Relaxed structures: P63/mmc TaS2(0001) on P63/mmc InGaO3(0001)

2 cells of TaS2(0001) on 2 of InGaO3(0001), with [11-20] along [2-1-10]; the film is strained by +0.0% and +0.0% in the plane and +0.0% along its normal. The learned potential PET-MAD placed the film on the substrate, for up to three pairs of terminations. DFT then relaxed up to 6 Å on each side of the interface, with the rest of the substrate held and the rest of the film rigid, and the same atoms of each slab alone.

The interface (6 Ga, 6 In, 18 O, 8 S and 4 Ta atoms), relaxed in r2SCAN+rVV10:
42
Lattice="-1.6608 2.8765 0 -4.9823 -2.8765 0 0 0 44.8" pbc="T T F"
O -3.718 -0.233 7.005
Ga -4.609 1.171 7.706
O -3.278 -1.892 9.487
O -1.703 0.935 9.57
In -0.042 -0.024 10.525
In -3.291 0.019 10.682
O -4.972 -0.952 11.612
O -1.672 -0.963 11.689
Ga -4.982 -0.959 13.606
Ga -1.661 -0.959 13.606
O -3.322 0 13.606
O 0 0 13.606
O -4.982 -0.959 15.561
O -1.661 -0.959 15.561
In -3.322 0 16.613
In 0 0 16.613
O -3.321 -1.918 17.664
O -1.661 0.959 17.664
Ga -3.321 -1.918 19.62
O -3.322 0 19.62
O 0 0 19.62
Ga -1.661 0.959 19.62
O -1.651 0.966 21.534
O -3.322 -1.916 21.613
In -0.022 -0.011 22.527
In -3.275 0.029 22.712
O -5.023 -0.98 23.732
O -1.602 -0.923 23.666
Ga -5.481 -1.244 25.474
O -4.738 -2.732 26.151
S -1.43 -0.819 28.628
S -4.743 -0.814 28.658
Ta -3.062 -1.761 30.208
Ta -1.44 1.093 30.188
S -4.756 -0.822 31.739
S -1.417 -0.811 31.752
S -4.75 -2.735 34.708
S -3.09 0.142 34.708
Ta -3.087 -1.775 36.253
Ta -1.427 1.101 36.253
S -4.749 -2.735 37.814
S -3.088 0.142 37.814

The strained slab of P63/mmc TaS2(0001) alone (8 S and 4 Ta atoms), relaxed in r2SCAN+rVV10:
12
Lattice="-1.6608 2.8765 0 -4.9823 -2.8765 0 0 0 22.4" pbc="T T F"
S -4.717 -0.801 6.611
S -1.396 -0.801 6.611
Ta -3.05 -1.756 8.168
Ta -1.389 1.12 8.168
S -4.718 -0.802 9.716
S -1.397 -0.802 9.715
S -4.725 -2.721 12.683
S -3.064 0.155 12.683
Ta -3.062 -1.761 14.229
Ta -1.401 1.115 14.229
S -4.724 -2.721 15.79
S -3.063 0.155 15.79
